Relaxed structures from a DFT study of these cases:
- H2 adsorbed on bare tetragonal W2N(001), of the β-Mo2N type
- the reaction H2 → H* + H* (on the surface's metal atoms) on bare tetragonal W2N(001), of the β-Mo2N type
- the reaction H2 → H* + H* (with one H going to the surface's N) on bare tetragonal W2N(001), of the β-Mo2N type

They can include metastable forms and reference structures, such as a clean host or a free molecule. Learned potentials proposed many of the starting structures, and made any amorphous part.

A slab (H2N32W64), relaxed in r2SCAN+rVV10 with the first 48 atoms held:
98
Lattice="12.1025 0 0 0 12.1025 0 0 0 22.5" pbc="T T F"
W 3.026 0 6
W 9.077 0 6
W 0 3.026 6
W 6.051 3.026 6
W 3.026 6.051 6
W 9.077 6.051 6
W 0 9.077 6
W 6.051 9.077 6
N 4.538 1.513 6.143
N 10.59 1.513 6.143
N 1.513 4.538 6.143
N 7.564 4.538 6.143
N 4.538 7.564 6.143
N 10.59 7.564 6.143
N 1.513 10.59 6.143
N 7.564 10.59 6.143
W 0 0 6.286
W 6.051 0 6.286
W 3.026 3.026 6.286
W 9.077 3.026 6.286
W 0 6.051 6.286
W 6.051 6.051 6.286
W 3.026 9.077 6.286
W 9.077 9.077 6.286
W 1.513 1.513 7.96
W 7.564 1.513 7.96
W 4.538 4.538 7.96
W 10.59 4.538 7.96
W 1.513 7.564 7.96
W 7.564 7.564 7.96
W 4.538 10.59 7.96
W 10.59 10.59 7.96
N 3.026 0 8.103
N 9.077 0 8.103
N 0 3.026 8.103
N 6.051 3.026 8.103
N 3.026 6.051 8.103
N 9.077 6.051 8.103
N 0 9.077 8.103
N 6.051 9.077 8.103
W 4.538 1.513 8.246
W 10.59 1.513 8.246
W 1.513 4.538 8.246
W 7.564 4.538 8.246
W 4.538 7.564 8.246
W 10.59 7.564 8.246
W 1.513 10.59 8.246
W 7.564 10.59 8.246
N 4.536 10.588 10.031
N 1.512 1.513 10.075
N 7.551 1.501 10.078
W 3.032 3.021 10.141
W 9.071 3.022 10.143
N 4.537 4.538 10.076
N 10.59 4.54 10.083
W 0.007 6.06 10.145
W 6.043 6.057 10.142
N 1.523 7.576 10.075
N 7.563 7.565 10.075
W 3.047 9.1 10.116
W 9.071 9.085 10.141
N 10.588 10.59 10.076
W 0.004 12.096 10.142
W 6.023 12.076 10.134
W 3.019 0.01 10.349
W 6.048 3.019 10.342
W 12.1 3.028 10.341
W 9.077 6.049 10.341
W 3.031 6.061 10.342
W 0.009 9.084 10.342
W 6.06 9.071 10.349
W 9.07 12.1 10.342
W 4.543 1.519 11.981
W 10.59 1.513 11.971
W 1.515 4.534 11.97
W 7.561 4.54 11.97
W 4.526 7.569 11.979
W 10.584 7.569 11.969
W 1.514 10.579 11.979
W 7.568 10.596 11.98
W 1.507 1.517 12.079
W 7.61 1.557 12.084
W 4.541 4.545 12.083
W 10.591 4.54 12.088
W 1.464 7.515 12.084
W 7.569 7.557 12.078
W 4.552 10.605 12.143
W 10.596 10.593 12.083
N 6.088 0.039 12.302
N 3.025 3.029 12.35
N 3 9.054 12.276
N 9.078 9.078 12.349
N 0.001 0.004 12.352
N 9.096 3.047 12.372
N 12.081 6.032 12.373
N 6.052 6.055 12.352
H 4.868 10.273 13.929
H 4.219 10.922 13.928

A slab (H2N32W64), relaxed in r2SCAN+rVV10 with the first 48 atoms held:
98
Lattice="12.1025 0 0 0 12.1025 0 0 0 22.5" pbc="T T F"
W 3.026 0 6
W 9.077 0 6
W 0 3.026 6
W 6.051 3.026 6
W 3.026 6.051 6
W 9.077 6.051 6
W 0 9.077 6
W 6.051 9.077 6
N 4.538 1.513 6.143
N 10.59 1.513 6.143
N 1.513 4.538 6.143
N 7.564 4.538 6.143
N 4.538 7.564 6.143
N 10.59 7.564 6.143
N 1.513 10.59 6.143
N 7.564 10.59 6.143
W 0 0 6.286
W 6.051 0 6.286
W 3.026 3.026 6.286
W 9.077 3.026 6.286
W 0 6.051 6.286
W 6.051 6.051 6.286
W 3.026 9.077 6.286
W 9.077 9.077 6.286
W 1.513 1.513 7.96
W 7.564 1.513 7.96
W 4.538 4.538 7.96
W 10.59 4.538 7.96
W 1.513 7.564 7.96
W 7.564 7.564 7.96
W 4.538 10.59 7.96
W 10.59 10.59 7.96
N 3.026 0 8.103
N 9.077 0 8.103
N 0 3.026 8.103
N 6.051 3.026 8.103
N 3.026 6.051 8.103
N 9.077 6.051 8.103
N 0 9.077 8.103
N 6.051 9.077 8.103
W 4.538 1.513 8.246
W 10.59 1.513 8.246
W 1.513 4.538 8.246
W 7.564 4.538 8.246
W 4.538 7.564 8.246
W 10.59 7.564 8.246
W 1.513 10.59 8.246
W 7.564 10.59 8.246
N 4.538 4.538 10.03
W 0.006 0.007 10.144
W 6.043 0.005 10.142
N 1.524 1.525 10.077
N 7.563 1.513 10.075
W 9.072 3.033 10.141
W 3.05 3.05 10.126
N 10.59 4.538 10.076
W 0.005 6.044 10.141
W 6.027 6.026 10.125
N 1.513 7.563 10.075
N 7.552 7.552 10.077
W 3.033 9.073 10.141
W 9.07 9.071 10.144
N 4.538 10.59 10.076
N 10.59 10.589 10.082
W 3.03 0.008 10.342
W 9.08 -0.001 10.34
W 0.007 3.03 10.343
W 9.069 6.046 10.341
W 3.018 6.059 10.349
W -0.001 9.079 10.341
W 6.046 9.069 10.342
W 6.059 3.018 10.351
W 4.53 1.513 11.98
W 10.587 1.516 11.971
W 1.511 4.529 11.98
W 7.564 4.547 11.98
W 4.547 7.566 11.98
W 10.592 7.563 11.97
W 1.515 10.586 11.971
W 7.561 10.592 11.969
W 1.468 1.465 12.084
W 7.571 1.507 12.078
W 4.537 4.541 12.143
W 10.59 4.54 12.083
W 1.509 7.568 12.079
W 7.612 7.611 12.084
W 4.539 10.592 12.083
W 10.59 10.591 12.088
N 2.995 2.996 12.289
N 6.082 6.083 12.29
N 6.052 0.001 12.351
N 9.077 3.026 12.35
N 0 6.053 12.352
N 3.025 9.078 12.35
N 9.098 9.098 12.372
N 12.083 12.083 12.373
H 4.858 4.217 13.93
H 4.21 4.868 13.927

A slab (H2N32W64), relaxed in r2SCAN+rVV10 with the first 48 atoms held:
98
Lattice="12.1025 0 0 0 12.1025 0 0 0 22.5" pbc="T T F"
W 3.026 0 6
W 9.077 0 6
W 0 3.026 6
W 6.051 3.026 6
W 3.026 6.051 6
W 9.077 6.051 6
W 0 9.077 6
W 6.051 9.077 6
N 4.538 1.513 6.143
N 10.59 1.513 6.143
N 1.513 4.538 6.143
N 7.564 4.538 6.143
N 4.538 7.564 6.143
N 10.59 7.564 6.143
N 1.513 10.59 6.143
N 7.564 10.59 6.143
W 0 0 6.286
W 6.051 0 6.286
W 3.026 3.026 6.286
W 9.077 3.026 6.286
W 0 6.051 6.286
W 6.051 6.051 6.286
W 3.026 9.077 6.286
W 9.077 9.077 6.286
W 1.513 1.513 7.96
W 7.564 1.513 7.96
W 4.538 4.538 7.96
W 10.59 4.538 7.96
W 1.513 7.564 7.96
W 7.564 7.564 7.96
W 4.538 10.59 7.96
W 10.59 10.59 7.96
N 3.026 0 8.103
N 9.077 0 8.103
N 0 3.026 8.103
N 6.051 3.026 8.103
N 3.026 6.051 8.103
N 9.077 6.051 8.103
N 0 9.077 8.103
N 6.051 9.077 8.103
W 4.538 1.513 8.246
W 10.59 1.513 8.246
W 1.513 4.538 8.246
W 7.564 4.538 8.246
W 4.538 7.564 8.246
W 10.59 7.564 8.246
W 1.513 10.59 8.246
W 7.564 10.59 8.246
N 7.569 1.516 10.032
W 6.081 0.03 10.139
W 12.098 0.007 10.142
N 1.514 1.512 10.076
W 3.03 3.018 10.141
W 9.058 3.006 10.109
N 4.538 4.538 10.075
N 10.58 4.527 10.075
W 6.059 6.047 10.142
W 12.094 6.043 10.146
N 1.511 7.562 10.083
N 7.564 7.563 10.076
W 3.03 9.082 10.143
W 9.069 9.081 10.14
N 4.552 10.602 10.079
N 10.589 10.589 10.075
W 3.032 0.002 10.342
W 6.04 3.031 10.348
W 12.093 3.018 10.342
W 9.071 6.042 10.342
W 3.025 6.054 10.341
W 0.004 9.077 10.34
W 6.055 9.084 10.342
W 9.085 12.093 10.35
W 4.532 1.509 11.981
W 10.585 1.526 11.979
W 1.517 4.532 11.97
W 7.577 4.531 11.978
W 4.539 7.565 11.97
W 10.584 7.569 11.97
W 1.513 10.59 11.972
W 7.559 10.581 11.981
W 1.505 1.51 12.083
W 7.539 1.491 12.143
W 4.54 4.545 12.078
W 10.642 4.589 12.084
W 1.513 7.563 12.088
W 7.563 7.556 12.083
W 4.497 10.547 12.085
W 10.601 10.586 12.078
N 3.025 3.025 12.349
N 9.099 3.047 12.266
N 9.078 9.076 12.349
N 6.011 12.062 12.312
N 0.023 6.073 12.374
N 6.051 6.05 12.353
N 3.008 9.059 12.372
N 12.101 12.101 12.354
H 7.881 1.183 13.927
H 7.231 1.835 13.927

A slab (H2N32W64), relaxed in r2SCAN+rVV10 with the first 48 atoms held:
98
Lattice="12.1025 0 0 0 12.1025 0 0 0 22.5" pbc="T T F"
W 3.026 0 6
W 9.077 0 6
W 0 3.026 6
W 6.051 3.026 6
W 3.026 6.051 6
W 9.077 6.051 6
W 0 9.077 6
W 6.051 9.077 6
N 4.538 1.513 6.143
N 10.59 1.513 6.143
N 1.513 4.538 6.143
N 7.564 4.538 6.143
N 4.538 7.564 6.143
N 10.59 7.564 6.143
N 1.513 10.59 6.143
N 7.564 10.59 6.143
W 0 0 6.286
W 6.051 0 6.286
W 3.026 3.026 6.286
W 9.077 3.026 6.286
W 0 6.051 6.286
W 6.051 6.051 6.286
W 3.026 9.077 6.286
W 9.077 9.077 6.286
W 1.513 1.513 7.96
W 7.564 1.513 7.96
W 4.538 4.538 7.96
W 10.59 4.538 7.96
W 1.513 7.564 7.96
W 7.564 7.564 7.96
W 4.538 10.59 7.96
W 10.59 10.59 7.96
N 3.026 0 8.103
N 9.077 0 8.103
N 0 3.026 8.103
N 6.051 3.026 8.103
N 3.026 6.051 8.103
N 9.077 6.051 8.103
N 0 9.077 8.103
N 6.051 9.077 8.103
W 4.538 1.513 8.246
W 10.59 1.513 8.246
W 1.513 4.538 8.246
W 7.564 4.538 8.246
W 4.538 7.564 8.246
W 10.59 7.564 8.246
W 1.513 10.59 8.246
W 7.564 10.59 8.246
N 7.571 1.506 10.009
N 10.583 10.596 10.009
W 6.088 0.026 10.128
N 1.506 1.507 10.077
W 3.03 3.022 10.146
W 9.05 2.988 10.133
N 4.544 4.533 10.083
N 10.584 4.532 10.077
W 6.055 6.047 10.146
W 12.099 6.056 10.145
N 1.508 7.57 10.083
N 7.569 7.57 10.076
W 3.021 9.082 10.147
W 9.103 9.114 10.131
N 4.545 10.596 10.076
W 12.066 12.076 10.131
W 3.027 0.001 10.337
W 12.099 3.022 10.335
W 3.025 6.05 10.342
W 9.078 6.053 10.336
W 6.057 9.083 10.335
W 9.077 0 10.4
W 6.068 3.009 10.367
W 12.085 9.093 10.367
W 4.535 1.485 11.973
W 10.624 1.546 11.984
W 1.515 4.542 11.965
W 7.588 4.544 11.972
W 4.536 7.56 11.964
W 10.564 7.56 11.973
W 1.515 10.616 11.972
W 7.529 10.557 11.985
W 1.546 1.544 12.079
W 4.538 4.538 12.084
W 10.618 4.568 12.079
W 7.533 7.535 12.079
W 1.512 7.565 12.084
W 4.505 10.556 12.08
W 7.569 1.516 12.191
W 10.588 10.59 12.191
N 0.012 0.018 12.307
N 9.095 3.039 12.312
N 9.06 9.065 12.307
N 6.04 12.087 12.303
N 3.039 3.034 12.37
N 6.043 6.038 12.37
N 0.006 6.064 12.369
N 3.011 9.069 12.371
H 7.584 1.493 13.927
H 10.561 10.615 13.927

A slab (H2N32W64), relaxed in r2SCAN+rVV10 with the first 48 atoms held:
98
Lattice="12.1025 0 0 0 12.1025 0 0 0 22.5" pbc="T T F"
W 3.026 0 6
W 9.077 0 6
W 0 3.026 6
W 6.051 3.026 6
W 3.026 6.051 6
W 9.077 6.051 6
W 0 9.077 6
W 6.051 9.077 6
N 4.538 1.513 6.143
N 10.59 1.513 6.143
N 1.513 4.538 6.143
N 7.564 4.538 6.143
N 4.538 7.564 6.143
N 10.59 7.564 6.143
N 1.513 10.59 6.143
N 7.564 10.59 6.143
W 0 0 6.286
W 6.051 0 6.286
W 3.026 3.026 6.286
W 9.077 3.026 6.286
W 0 6.051 6.286
W 6.051 6.051 6.286
W 3.026 9.077 6.286
W 9.077 9.077 6.286
W 1.513 1.513 7.96
W 7.564 1.513 7.96
W 4.538 4.538 7.96
W 10.59 4.538 7.96
W 1.513 7.564 7.96
W 7.564 7.564 7.96
W 4.538 10.59 7.96
W 10.59 10.59 7.96
N 3.026 0 8.103
N 9.077 0 8.103
N 0 3.026 8.103
N 6.051 3.026 8.103
N 3.026 6.051 8.103
N 9.077 6.051 8.103
N 0 9.077 8.103
N 6.051 9.077 8.103
W 4.538 1.513 8.246
W 10.59 1.513 8.246
W 1.513 4.538 8.246
W 7.564 4.538 8.246
W 4.538 7.564 8.246
W 10.59 7.564 8.246
W 1.513 10.59 8.246
W 7.564 10.59 8.246
W 12.101 0.005 10.14
N 1.52 1.516 10.072
N 7.555 1.51 10.072
W 3.02 3.03 10.131
W 9.077 3.02 10.142
N 4.535 4.531 10.072
N 10.586 4.535 10.077
W 6.046 6.052 10.14
W 12.097 6.057 10.132
N 1.516 7.568 10.077
N 7.561 7.561 10.077
W 3.031 9.077 10.143
W 9.081 9.073 10.134
N 4.542 10.599 10.072
N 10.592 10.593 10.077
W 6.056 12.098 10.127
W 9.079 0.003 10.342
W 12.101 3.023 10.342
W 6.087 3.062 10.33
W 3.028 6.053 10.342
W 9.082 6.057 10.345
W 6.048 9.075 10.342
W 12.097 9.072 10.345
W 2.99 12.067 10.33
W 4.541 1.51 12.004
W 10.592 1.511 11.984
W 1.506 4.546 11.974
W 7.568 4.546 11.976
W 4.54 7.561 11.983
W 10.59 7.563 11.98
W 1.505 10.587 11.977
W 7.566 10.588 11.974
W 1.497 1.486 12.078
W 7.589 1.548 12.078
W 10.603 4.537 12.085
W 4.565 4.555 12.078
W 1.514 7.551 12.085
W 7.565 7.581 12.085
W 4.504 10.565 12.078
W 10.572 10.588 12.085
N 2.988 3.063 12.299
N 6.088 12.067 12.289
N 9.093 3.043 12.36
N 6.066 6.064 12.356
N 12.093 6.061 12.352
N 3.009 9.061 12.36
N 9.083 9.07 12.354
N 12.09 12.088 12.356
H 4.242 1.2 13.841
H 4.85 1.808 13.841

A slab (H2N32W64, net moment 0.1 μB), relaxed in r2SCAN+rVV10 with the first 48 atoms held:
98
Lattice="12.1025 0 0 0 12.1025 0 0 0 22.5" pbc="T T F"
W 3.026 0 6
W 9.077 0 6
W 0 3.026 6
W 6.051 3.026 6
W 3.026 6.051 6
W 9.077 6.051 6
W 0 9.077 6
W 6.051 9.077 6
N 4.538 1.513 6.143
N 10.59 1.513 6.143
N 1.513 4.538 6.143
N 7.564 4.538 6.143
N 4.538 7.564 6.143
N 10.59 7.564 6.143
N 1.513 10.59 6.143
N 7.564 10.59 6.143
W 0 0 6.286
W 6.051 0 6.286
W 3.026 3.026 6.286
W 9.077 3.026 6.286
W 0 6.051 6.286
W 6.051 6.051 6.286
W 3.026 9.077 6.286
W 9.077 9.077 6.286
W 1.513 1.513 7.96
W 7.564 1.513 7.96
W 4.538 4.538 7.96
W 10.59 4.538 7.96
W 1.513 7.564 7.96
W 7.564 7.564 7.96
W 4.538 10.59 7.96
W 10.59 10.59 7.96
N 3.026 0 8.103
N 9.077 0 8.103
N 0 3.026 8.103
N 6.051 3.026 8.103
N 3.026 6.051 8.103
N 9.077 6.051 8.103
N 0 9.077 8.103
N 6.051 9.077 8.103
W 4.538 1.513 8.246
W 10.59 1.513 8.246
W 1.513 4.538 8.246
W 7.564 4.538 8.246
W 4.538 7.564 8.246
W 10.59 7.564 8.246
W 1.513 10.59 8.246
W 7.564 10.59 8.246
N 1.512 1.518 10.006
W 0.03 0.028 10.141
N 7.567 1.513 10.077
W 3.006 2.998 10.099
W 9.088 3.022 10.143
N 4.529 4.535 10.069
N 10.597 4.53 10.072
W 6.046 6.049 10.146
W 12.095 6.049 10.113
N 1.514 7.563 10.069
N 7.559 7.563 10.08
W 3.026 9.082 10.141
W 9.073 9.08 10.139
N 4.534 10.593 10.078
N 10.594 10.597 10.077
W 6.048 12.101 10.138
W 9.082 0.004 10.341
W 6.045 3.018 10.337
W 3.035 6.06 10.337
W 9.079 6.057 10.338
W 6.049 9.076 10.345
W 12.099 9.08 10.335
W 3.01 0.014 10.363
W 0.003 2.996 10.373
W 4.545 1.544 11.975
W 10.574 1.494 11.98
W 7.57 4.534 11.97
W 1.539 4.559 12.017
W 4.541 7.578 11.966
W 10.596 7.56 11.971
W 1.494 10.576 11.976
W 7.559 10.593 11.973
W 7.557 1.512 12.083
W 4.592 4.55 12.073
W 10.56 4.551 12.076
W 1.504 7.586 12.071
W 7.568 7.561 12.084
W 4.535 10.591 12.083
W 10.566 10.562 12.08
W 1.509 1.457 12.188
N 3.039 3.018 12.254
N 12.081 6.07 12.297
N 12.076 12.075 12.333
N 6.047 0 12.351
N 9.076 3.021 12.36
N 6.06 6.062 12.371
N 3.023 9.08 12.363
N 9.064 9.073 12.362
H 1.58 4.598 13.745
H 1.539 1.446 13.921

A slab (H2N32W64), relaxed in r2SCAN+rVV10 with the first 48 atoms held:
98
Lattice="12.1025 0 0 0 12.1025 0 0 0 22.5" pbc="T T F"
W 3.026 0 6
W 9.077 0 6
W 0 3.026 6
W 6.051 3.026 6
W 3.026 6.051 6
W 9.077 6.051 6
W 0 9.077 6
W 6.051 9.077 6
N 4.538 1.513 6.143
N 10.59 1.513 6.143
N 1.513 4.538 6.143
N 7.564 4.538 6.143
N 4.538 7.564 6.143
N 10.59 7.564 6.143
N 1.513 10.59 6.143
N 7.564 10.59 6.143
W 0 0 6.286
W 6.051 0 6.286
W 3.026 3.026 6.286
W 9.077 3.026 6.286
W 0 6.051 6.286
W 6.051 6.051 6.286
W 3.026 9.077 6.286
W 9.077 9.077 6.286
W 1.513 1.513 7.96
W 7.564 1.513 7.96
W 4.538 4.538 7.96
W 10.59 4.538 7.96
W 1.513 7.564 7.96
W 7.564 7.564 7.96
W 4.538 10.59 7.96
W 10.59 10.59 7.96
N 3.026 0 8.103
N 9.077 0 8.103
N 0 3.026 8.103
N 6.051 3.026 8.103
N 3.026 6.051 8.103
N 9.077 6.051 8.103
N 0 9.077 8.103
N 6.051 9.077 8.103
W 4.538 1.513 8.246
W 10.59 1.513 8.246
W 1.513 4.538 8.246
W 7.564 4.538 8.246
W 4.538 7.564 8.246
W 10.59 7.564 8.246
W 1.513 10.59 8.246
W 7.564 10.59 8.246
N 1.514 1.508 10.008
W 0.014 0.03 10.098
W 6.057 0.013 10.123
N 7.577 1.524 10.064
W 2.996 2.995 10.143
W 9.089 3.021 10.141
N 4.534 4.536 10.073
N 10.587 4.521 10.065
W 6.058 6.047 10.126
W 12.093 6.03 10.12
N 1.502 7.551 10.102
N 7.566 7.569 10.077
W 3.029 9.077 10.085
W 9.078 9.084 10.147
N 4.545 10.606 10.101
N 10.599 10.597 10.071
W 9.082 -0.001 10.342
W 6.044 3.022 10.338
W 3.027 6.061 10.335
W 9.077 6.051 10.341
W 0.022 9.09 10.335
W 6.041 9.077 10.338
W 3.007 0.002 10.366
W 0.019 3.011 10.369
W 4.453 7.649 11.946
W 4.564 1.527 11.975
W 10.59 1.479 11.98
W 7.563 4.542 11.972
W 1.52 4.569 11.976
W 10.606 7.547 11.965
W 1.54 10.532 11.969
W 7.538 10.608 11.968
W 7.561 1.507 12.073
W 4.579 4.546 12.076
W 10.588 4.542 12.073
W 7.58 7.538 12.081
W 1.622 7.678 12.112
W 4.432 10.477 12.11
W 10.542 10.552 12.078
W 1.521 1.549 12.187
N 9.082 3.02 12.338
N 3.046 3.051 12.329
N 0.036 6.088 12.301
N 6.029 6.082 12.335
N 0.023 12.062 12.259
N 6.006 12.071 12.307
N 9.057 9.064 12.366
N 3.001 9.109 13.039
H 1.494 1.537 13.926
H 2.995 9.113 14.067
